Relaxed structures from a DFT study of C on Ga's site at the perfect screw dislocation in GaAs (F-43m)

They can include metastable forms and reference structures, such as a clean host or a free molecule. Learned potentials proposed many of the starting structures, and made any amorphous part.

The defect in the dipole's cell (As288CGa287, charge -1), relaxed in r2SCAN:
576
Lattice="21.2493 -19.6576 2.0034 20.655 19.6576 -2.0062 0 0 16.0337" pbc="T T T"
Ga 30.103 10.22 -0.951
As 13.833 9.359 -0.756
Ga 13.833 6.903 -0.679
Ga 27.782 6.982 -0.709
As 27.778 9.44 -0.724
Ga 16.152 10.181 -0.607
Ga 23.122 10.259 -0.555
As 16.15 12.633 -0.582
Ga 25.431 13.554 -0.584
As 18.508 6.123 -0.499
As 25.461 6.183 -0.533
Ga 20.82 6.964 -0.474
As 20.808 9.419 -0.526
As 23.114 12.716 -0.504
Ga 18.459 13.474 -0.484
As 23.177 2.882 -0.296
Ga 18.542 3.671 -0.347
As 18.436 15.926 -0.342
Ga 20.734 16.781 -0.301
Ga 16.435 0.381 -0.034
Ga 23.276 0.434 -0.02
Ga 40.724 0.394 0.023
As 20.655 19.23 -0.03
As 27.927 -0.368 0.087
Ga 5.788 0.482 0.116
Ga 30.207 0.496 0.196
As 25.703 -3.648 0.381
Ga 14.126 -2.958 0.391
As 5.685 2.923 0.389
Ga 35.972 3.581 0.449
Ga 28.021 -2.817 0.476
As 33.678 2.676 0.631
Ga 8 3.701 0.622
As 11.855 -3.887 0.701
As 8.005 6.168 0.733
As 30.394 -6.948 0.817
Ga 11.811 -6.305 0.784
Ga 31.268 6.921 0.936
As 10.328 9.414 0.972
As 31.283 9.385 1.002
As 9.459 -6.979 1.132
Ga 32.713 -6.169 1.144
Ga 10.325 6.952 1.058
As 32.708 -3.708 1.163
Ga 12.654 10.205 1.2
As 12.727 2.786 1.334
As 28.947 6.159 1.274
Ga 26.617 10.27 1.311
Ga 28.956 3.702 1.421
As 15.014 6.098 1.372
As 17.321 9.38 1.418
As 24.294 9.451 1.435
As 26.617 12.734 1.373
Ga 14.975 13.457 1.403
Ga 35.029 -2.943 1.526
Ga 7.042 -2.77 1.532
Ga 15.03 3.639 1.526
As 21.988 6.153 1.541
Ga 17.33 6.925 1.479
Ga 24.3 6.994 1.477
Ga 19.635 10.217 1.476
As 19.624 12.671 1.517
Ga 21.933 13.513 1.523
As 4.741 -3.643 1.588
As 26.635 2.913 1.62
As 10.715 -0.569 1.666
As 19.714 2.847 1.696
Ga 22.016 3.697 1.69
As 21.899 15.965 1.675
As 34.887 -0.522 1.911
Ga 12.949 0.37 1.925
As 17.515 -0.455 2.036
As 24.428 -0.387 2.035
Ga 37.199 0.346 2.004
Ga 2.277 0.436 2.007
Ga 19.812 0.4 1.99
Ga 26.716 0.478 2.004
As 6.96 -0.333 2.099
As 19.999 -16.813 2.302
Ga 22.3 -15.958 2.314
As 22.222 -3.684 2.3
Ga 17.576 -2.908 2.284
Ga 24.533 -2.827 2.342
As 19.928 -6.988 2.449
As 15.273 -3.759 2.412
As 37.152 2.79 2.407
Ga 4.529 3.733 2.411
As 22.276 -13.502 2.451
Ga 17.612 -12.756 2.505
Ga 24.587 -12.662 2.521
As 24.585 -10.204 2.548
Ga 19.929 -9.446 2.5
Ga 15.277 -6.216 2.548
Ga 22.242 -6.137 2.452
As 15.297 -13.609 2.608
As 17.614 -10.295 2.553
As 26.896 -6.905 2.595
As 29.199 -3.65 2.57
Ga 10.614 -2.917 2.62
Ga 26.895 -9.358 2.676
As 31.248 -0.169 2.721
As 9.175 3.016 2.724
Ga 12.957 -9.498 2.774
As 12.966 -7.043 2.784
Ga 29.222 -6.108 2.765
Ga 32.388 3.483 2.788
As 32.405 5.993 2.86
Ga 31.441 -2.712 3.001
Ga 9.078 0.61 3.071
As 11.52 6.117 3.132
Ga 30.108 10.233 3.055
As 33.902 -6.997 3.171
Ga 8.289 -6.106 3.198
Ga 11.523 3.648 3.231
As 13.826 9.394 3.247
Ga 13.837 6.931 3.331
Ga 27.785 6.984 3.303
As 27.783 9.444 3.286
As 8.316 -3.634 3.367
As 30.011 2.64 3.422
Ga 16.149 10.2 3.401
As 16.138 12.653 3.425
Ga 25.428 13.543 3.415
As 36.204 -3.755 3.531
As 18.503 6.112 3.508
As 25.463 6.183 3.479
Ga 20.816 6.955 3.533
As 20.807 9.411 3.481
Ga 23.121 10.251 3.453
As 23.113 12.706 3.501
Ga 18.451 13.484 3.525
Ga 3.544 -2.836 3.65
As 16.22 2.811 3.591
Ga 25.483 3.73 3.623
Ga 38.504 -2.913 3.676
C 29.846 0.706 3.67
As 23.183 2.882 3.717
Ga 18.532 3.656 3.662
As 18.42 15.937 3.666
Ga 20.721 16.787 3.709
As 38.437 -0.465 3.945
Ga 33.555 0.373 3.937
As 3.387 -0.396 3.992
As 20.985 -0.426 4.016
As 28.132 -0.172 3.97
Ga 16.274 0.371 3.977
Ga 23.271 0.433 4.001
Ga 40.728 0.394 4.003
As 20.634 19.236 3.987
As 13.944 -0.484 4.077
Ga 5.654 0.44 4.078
As 23.476 -16.772 4.293
Ga 18.806 -16.012 4.341
As 18.743 -3.734 4.301
Ga 21.047 -2.877 4.272
Ga 18.756 -6.192 4.446
As 25.772 -3.564 4.4
Ga 14.081 -2.93 4.397
As 5.708 2.91 4.397
As 18.791 -13.551 4.486
As 25.759 -13.469 4.53
Ga 21.105 -12.697 4.465
As 21.108 -10.235 4.504
Ga 23.426 -9.381 4.537
As 16.445 -7.044 4.536
As 23.436 -6.914 4.478
Ga 28.126 -2.701 4.501
Ga 35.931 3.593 4.473
Ga 16.433 -9.507 4.573
Ga 25.76 -6.045 4.563
Ga 14.091 -12.836 4.659
Ga 28.073 -12.64 4.698
As 14.118 -10.364 4.724
As 28.077 -10.185 4.7
As 11.747 -3.669 4.686
As 33.608 2.763 4.713
Ga 7.996 3.84 4.681
As 30.403 -6.929 4.826
Ga 11.758 -6.157 4.782
As 7.986 6.264 4.754
Ga 30.403 -9.389 4.922
Ga 31.266 6.903 4.933
As 10.333 9.436 4.976
As 31.281 9.373 4.998
As 9.45 -6.957 5.146
Ga 32.713 -6.09 5.092
As 32.68 -3.627 5.082
Ga 10.332 6.975 5.061
Ga 12.646 10.258 5.197
As 28.956 6.111 5.259
Ga 26.607 10.276 5.314
As 12.722 2.736 5.372
As 15.011 6.079 5.373
As 17.321 9.378 5.419
As 24.291 9.447 5.444
As 26.602 12.731 5.382
Ga 14.959 13.488 5.408
Ga 35.007 -2.89 5.503
Ga 7.062 -2.812 5.505
Ga 15.03 3.613 5.541
Ga 28.938 3.638 5.459
As 21.986 6.153 5.549
Ga 17.328 6.919 5.485
Ga 24.297 6.99 5.488
Ga 19.637 10.216 5.482
As 19.629 12.673 5.519
Ga 21.94 13.517 5.526
As 4.748 -3.66 5.586
Ga 9.045 0.558 5.677
As 19.713 2.847 5.701
As 26.612 2.925 5.663
Ga 22.016 3.7 5.697
As 21.911 15.973 5.672
As 34.947 -0.464 5.845
As 17.511 -0.463 5.982
As 6.836 -0.39 6.028
As 24.486 -0.373 6.014
Ga 2.272 0.436 6.049
Ga 19.798 0.397 5.964
Ga 37.24 0.356 5.961
Ga 26.809 0.493 5.962
Ga 12.858 0.33 6.14
As 19.995 -16.815 6.305
Ga 22.298 -15.963 6.316
As 22.226 -3.679 6.307
Ga 17.567 -2.913 6.276
Ga 24.534 -2.817 6.346
As 15.266 -3.767 6.391
As 37.158 2.794 6.401
Ga 4.525 3.731 6.391
As 22.281 -13.505 6.456
Ga 17.603 -12.752 6.511
Ga 24.593 -12.656 6.528
Ga 19.927 -9.444 6.507
As 19.929 -6.985 6.459
Ga 15.274 -6.224 6.54
Ga 22.243 -6.135 6.458
As 15.286 -13.598 6.628
As 17.612 -10.291 6.564
As 24.592 -10.199 6.555
As 26.915 -6.901 6.603
As 29.28 -3.597 6.61
Ga 12.951 -9.503 6.742
Ga 26.91 -9.363 6.675
As 12.957 -7.043 6.727
As 9.17 2.874 6.654
Ga 29.235 -6.062 6.767
Ga 10.613 -3.017 6.832
As 31.635 -0.37 6.854
Ga 32.382 3.635 6.86
As 32.445 6.102 6.888
Ga 31.599 -2.763 7.101
As 10.701 -0.59 7.089
As 11.504 6.113 7.13
Ga 30.106 10.22 7.057
As 33.878 -6.929 7.164
Ga 8.269 -6.114 7.217
Ga 11.479 3.649 7.203
As 13.827 9.378 7.224
Ga 13.832 6.918 7.32
Ga 27.78 6.991 7.278
As 27.778 9.445 7.275
As 8.274 -3.655 7.406
As 30.097 2.845 7.441
Ga 16.146 10.195 7.399
As 16.141 12.65 7.414
Ga 25.432 13.551 7.43
As 36.178 -3.72 7.527
As 18.512 6.123 7.517
As 25.463 6.183 7.488
Ga 20.824 6.962 7.545
As 20.81 9.418 7.491
Ga 23.125 10.258 7.461
As 23.115 12.716 7.512
Ga 18.453 13.482 7.524
Ga 3.56 -2.83 7.649
As 16.246 2.816 7.607
Ga 38.486 -2.901 7.683
As 23.172 2.886 7.73
Ga 18.546 3.67 7.671
Ga 25.471 3.732 7.668
As 18.43 15.936 7.656
Ga 20.731 16.784 7.706
Ga 33.693 0.291 7.929
As 38.4 -0.454 7.957
As 3.486 -0.385 8.002
As 20.958 -0.419 8.009
Ga 16.441 0.38 7.982
Ga 23.26 0.437 7.971
Ga 40.693 0.397 8.013
As 20.645 19.234 7.961
As 14.197 -0.506 8.065
As 27.827 -0.371 8.058
Ga 5.789 0.482 8.13
As 23.469 -16.77 8.303
Ga 18.804 -16.005 8.341
As 18.732 -3.72 8.305
Ga 21.038 -2.868 8.273
As 25.704 -3.654 8.408
Ga 14.127 -2.958 8.405
Ga 30.08 0.49 8.45
As 5.685 2.923 8.403
As 18.791 -13.549 8.487
As 25.76 -13.469 8.54
Ga 21.102 -12.703 8.466
As 21.101 -10.247 8.509
Ga 23.415 -9.402 8.544
As 16.441 -7.018 8.544
As 23.411 -6.948 8.485
Ga 18.753 -6.177 8.452
Ga 28.014 -2.795 8.492
Ga 35.953 3.607 8.468
Ga 16.44 -9.477 8.582
Ga 25.725 -6.104 8.569
Ga 8 3.7 8.637
Ga 14.115 -12.759 8.674
Ga 28.067 -12.622 8.74
As 14.119 -10.292 8.733
As 28.075 -10.172 8.724
As 11.857 -3.887 8.715
As 33.663 2.734 8.672
As 8.005 6.166 8.747
As 30.408 -6.925 8.835
Ga 11.812 -6.305 8.796
Ga 30.406 -9.388 8.933
Ga 31.282 6.959 8.954
As 10.332 9.41 8.984
As 31.29 9.416 9.019
As 9.46 -6.979 9.143
Ga 10.325 6.95 9.072
Ga 32.72 -6.112 9.157
As 32.715 -3.644 9.201
Ga 12.665 10.184 9.197
As 12.727 2.786 9.348
As 28.938 6.259 9.28
Ga 26.621 10.267 9.325
Ga 28.956 3.837 9.386
As 15.011 6.103 9.376
As 17.318 9.384 9.424
As 26.619 12.732 9.387
Ga 14.981 13.45 9.414
Ga 7.042 -2.771 9.548
Ga 15.029 3.642 9.536
Ga 17.328 6.928 9.49
Ga 24.306 6.999 9.498
As 24.296 9.454 9.454
Ga 19.633 10.22 9.489
As 19.62 12.675 9.527
Ga 21.931 13.515 9.536
As 4.741 -3.645 9.602
Ga 35.035 -2.914 9.559
As 21.994 6.153 9.561
As 10.718 -0.57 9.684
As 19.716 2.85 9.718
As 26.667 2.909 9.653
Ga 22.018 3.697 9.717
As 21.895 15.968 9.685
As 34.941 -0.471 9.903
Ga 12.952 0.37 9.941
As 24.358 -0.395 10.039
Ga 2.271 0.435 10.012
Ga 19.823 0.403 10.009
Ga 26.627 0.44 9.99
Ga 37.241 0.375 10.002
As 17.523 -0.45 10.055
As 6.958 -0.335 10.114
As 19.992 -16.811 10.308
Ga 22.296 -15.958 10.325
As 22.205 -3.69 10.313
Ga 17.579 -2.903 10.299
As 15.277 -3.752 10.427
Ga 24.509 -2.837 10.351
As 37.171 2.814 10.409
Ga 4.526 3.729 10.424
As 22.275 -13.503 10.463
Ga 17.617 -12.746 10.517
Ga 24.587 -12.662 10.534
Ga 19.929 -9.445 10.513
As 19.923 -6.988 10.463
Ga 22.234 -6.143 10.464
As 15.305 -13.584 10.624
As 17.617 -10.286 10.567
As 24.588 -10.204 10.563
As 26.91 -6.902 10.615
Ga 15.282 -6.206 10.562
As 29.268 -3.618 10.61
Ga 10.616 -2.918 10.635
Ga 26.902 -9.356 10.691
As 9.173 3.013 10.74
Ga 12.965 -9.479 10.789
As 12.971 -7.028 10.799
Ga 29.241 -6.083 10.782
Ga 32.485 3.646 10.786
As 32.475 6.11 10.883
Ga 30.026 0.623 10.957
Ga 9.077 0.607 11.086
As 11.519 6.112 11.146
Ga 30.113 10.247 11.077
As 33.92 -7.029 11.16
Ga 8.291 -6.106 11.213
Ga 11.522 3.645 11.245
Ga 31.596 -2.903 11.253
As 30.142 3.02 11.342
Ga 13.839 6.921 11.342
Ga 27.784 7.01 11.336
As 13.83 9.378 11.258
As 27.784 9.465 11.313
As 8.317 -3.633 11.383
Ga 16.15 10.189 11.414
As 16.145 12.642 11.436
Ga 25.429 13.54 11.432
As 36.233 -3.758 11.538
As 18.501 6.115 11.522
As 25.47 6.186 11.501
Ga 20.814 6.958 11.549
As 20.804 9.414 11.496
Ga 23.119 10.255 11.469
As 23.11 12.71 11.516
Ga 18.455 13.482 11.541
As 16.216 2.816 11.606
Ga 25.504 3.729 11.637
Ga 38.528 -2.908 11.687
Ga 3.542 -2.838 11.664
As 23.198 2.888 11.743
Ga 18.527 3.658 11.679
As 18.43 15.936 11.683
Ga 20.728 16.788 11.727
As 38.478 -0.457 11.942
As 3.379 -0.397 12.002
As 20.99 -0.42 12.046
As 27.934 -0.321 11.977
Ga 16.278 0.376 11.995
Ga 23.277 0.44 12.036
Ga 33.93 0.361 12.029
Ga 40.759 0.399 12.01
As 20.639 19.237 12.008
As 13.947 -0.481 12.094
Ga 5.648 0.437 12.092
As 31.706 -0.595 12.219
As 23.473 -16.774 12.305
As 18.744 -3.724 12.318
Ga 21.046 -2.871 12.29
Ga 18.82 -16 12.35
As 25.706 -3.636 12.411
Ga 14.085 -2.927 12.414
As 5.703 2.906 12.413
As 18.798 -13.543 12.498
As 25.755 -13.474 12.545
Ga 21.108 -12.699 12.479
As 21.102 -10.241 12.519
As 23.412 -6.941 12.492
Ga 18.764 -6.179 12.462
Ga 28.016 -2.764 12.467
Ga 35.987 3.623 12.484
Ga 16.457 -9.476 12.59
Ga 23.416 -9.398 12.552
As 16.455 -7.021 12.553
Ga 25.727 -6.094 12.574
Ga 14.142 -12.763 12.676
Ga 28.069 -12.652 12.713
As 14.146 -10.31 12.743
As 28.072 -10.2 12.717
As 11.75 -3.663 12.703
As 33.688 2.772 12.678
Ga 7.991 3.833 12.698
As 30.41 -6.963 12.846
Ga 11.762 -6.15 12.8
As 7.981 6.255 12.772
Ga 30.398 -9.416 12.938
Ga 31.286 6.935 12.953
As 10.333 9.415 12.997
As 31.289 9.397 13.023
Ga 10.328 6.959 13.08
As 9.453 -6.946 13.165
Ga 32.769 -6.296 13.159
As 32.816 -3.887 13.185
Ga 12.664 10.182 13.242
As 28.968 6.159 13.304
Ga 26.607 10.277 13.343
As 12.719 2.736 13.389
Ga 28.989 3.691 13.432
As 15.007 6.079 13.394
As 17.319 9.375 13.437
As 26.601 12.732 13.405
Ga 14.981 13.439 13.438
Ga 7.061 -2.814 13.522
Ga 17.325 6.917 13.502
Ga 24.295 6.995 13.502
As 24.289 9.451 13.461
Ga 19.635 10.216 13.498
As 19.628 12.673 13.537
Ga 21.94 13.518 13.545
As 4.747 -3.661 13.602
Ga 35.082 -2.963 13.553
Ga 15.026 3.614 13.559
As 21.985 6.155 13.566
Ga 9.04 0.555 13.694
As 19.71 2.85 13.717
As 26.669 2.921 13.665
Ga 22.013 3.701 13.712
As 21.912 15.973 13.693
As 35.166 -0.518 13.908
As 17.514 -0.458 14.003
As 6.83 -0.391 14.043
Ga 19.801 0.401 13.991
Ga 37.397 0.365 14.011
Ga 26.82 0.484 13.983
As 24.496 -0.375 14.065
Ga 2.276 0.435 14.068
Ga 12.856 0.329 14.156
As 20.006 -16.811 14.316
Ga 22.304 -15.962 14.331
As 22.218 -3.679 14.326
Ga 17.57 -2.908 14.297
As 15.269 -3.761 14.41
Ga 24.525 -2.824 14.362
As 37.196 2.797 14.415
Ga 4.524 3.728 14.409
As 22.281 -13.506 14.473
Ga 17.626 -12.738 14.53
Ga 24.591 -12.663 14.545
Ga 19.935 -9.438 14.526
As 19.93 -6.981 14.477
Ga 22.242 -6.135 14.475
As 15.315 -13.574 14.642
As 17.623 -10.279 14.582
As 24.585 -10.208 14.571
As 26.899 -6.928 14.615
Ga 15.28 -6.216 14.56
As 29.226 -3.649 14.594
Ga 26.903 -9.384 14.693
As 12.962 -7.03 14.748
As 9.167 2.871 14.673
Ga 12.961 -9.486 14.765
Ga 29.219 -6.106 14.778
Ga 10.612 -3.017 14.85
As 31.763 -0.639 14.8
Ga 32.472 3.63 14.832
As 32.462 6.096 14.897
Ga 31.591 -3.049 15.08
As 10.699 -0.59 15.106
As 33.914 -7.031 15.232
Ga 8.268 -6.112 15.238
Ga 11.477 3.645 15.223
As 11.503 6.108 15.152
As 8.273 -3.653 15.425
As 30.169 2.865 15.439
As 36.22 -3.771 15.573
As 16.242 2.817 15.625
Ga 25.476 3.732 15.648
Ga 38.513 -2.914 15.714
Ga 3.561 -2.83 15.668
Ga 33.858 0.269 15.867
As 38.446 -0.469 16.024
As 3.485 -0.385 16.024
As 20.968 -0.418 16.037
As 14.192 -0.506 16.083
As 23.468 -16.771 16.322
As 18.735 -3.719 16.326
Ga 21.042 -2.867 16.298
Ga 18.833 -15.997 16.361
As 18.802 -13.543 16.508
Ga 21.111 -12.699 16.487
As 21.104 -10.243 16.528
As 23.411 -6.944 16.502
Ga 18.756 -6.176 16.472
As 25.757 -13.473 16.559
Ga 16.445 -9.477 16.601
Ga 23.417 -9.399 16.562
As 16.443 -7.018 16.564
Ga 25.726 -6.103 16.578
Ga 14.131 -12.758 16.688
As 28.068 -10.181 16.744
Ga 28.064 -12.63 16.759
As 14.125 -10.292 16.752
Ga 30.401 -9.406 16.95
